Relaxed crystal structures

Mn3InN (Pm-3m), relaxed in r2SCAN:
{"group": "Pm-3m", "cell": {"a": 4.094}, "sites": [["Mn", "3c", 0, 0.5, 0.5], ["In", "1a", 0, 0, 0], ["N", "1b", 0.5, 0.5, 0.5]]}

Mn3CuN (Pm-3m), relaxed in r2SCAN:
{"group": "Pm-3m", "cell": {"a": 3.936}, "sites": [["Mn", "3c", 0, 0.5, 0.5], ["Cu", "1a", 0, 0, 0], ["N", "1b", 0.5, 0.5, 0.5]]}

Mn3PdN (Pm-3m), relaxed in r2SCAN:
{"group": "Pm-3m", "cell": {"a": 3.979}, "sites": [["Mn", "3c", 0, 0.5, 0.5], ["Pd", "1a", 0, 0, 0], ["N", "1b", 0.5, 0.5, 0.5]]}

MgMn3N (Pm-3m), relaxed in r2SCAN:
{"group": "Pm-3m", "cell": {"a": 4.019}, "sites": [["Mn", "3c", 0, 0.5, 0.5], ["Mg", "1a", 0, 0, 0], ["N", "1b", 0.5, 0.5, 0.5]]}

LiMn3N (Pm-3m), relaxed in r2SCAN:
{"group": "Pm-3m", "cell": {"a": 3.97}, "sites": [["Mn", "3c", 0, 0.5, 0.5], ["Li", "1a", 0, 0, 0], ["N", "1b", 0.5, 0.5, 0.5]]}

Mn3AgN (Pm-3m), relaxed in r2SCAN:
{"group": "Pm-3m", "cell": {"a": 4.024}, "sites": [["Mn", "3c", 0, 0.5, 0.5], ["Ag", "1a", 0, 0, 0], ["N", "1b", 0.5, 0.5, 0.5]]}

Mn3SbN (P-4m2), relaxed in r2SCAN:
{"group": "P-4m2", "cell": {"a": 4.147, "c": 4.33}, "sites": [["Mn", "1a", 0, 0, 0], ["Mn", "2g", 0, 0.5, 0.4766], ["Sb", "1b", 0.5, 0.5, 0], ["N", "1d", 0, 0, 0.5]]}

Mn3CuN (Pm-3m), relaxed in PBE:
{"group": "Pm-3m", "cell": {"a": 3.833}, "sites": [["Mn", "3c", 0, 0.5, 0.5], ["Cu", "1a", 0, 0, 0], ["N", "1b", 0.5, 0.5, 0.5]]}

MnPd3N (Pm-3m), relaxed in r2SCAN:
{"group": "Pm-3m", "cell": {"a": 4.122}, "sites": [["Pd", "3c", 0, 0.5, 0.5], ["Mn", "1a", 0, 0, 0], ["N", "1b", 0.5, 0.5, 0.5]]}

Mn3GeN (I4/mcm), relaxed in r2SCAN:
{"group": "I4/mcm", "cell": {"a": 5.533, "c": 8.19}, "sites": [["Mn", "4a", 0, 0, 0.25], ["Mn", "8h", 0.201, 0.701, 0], ["Ge", "4b", 0, 0.5, 0.25], ["N", "4c", 0, 0, 0]]}
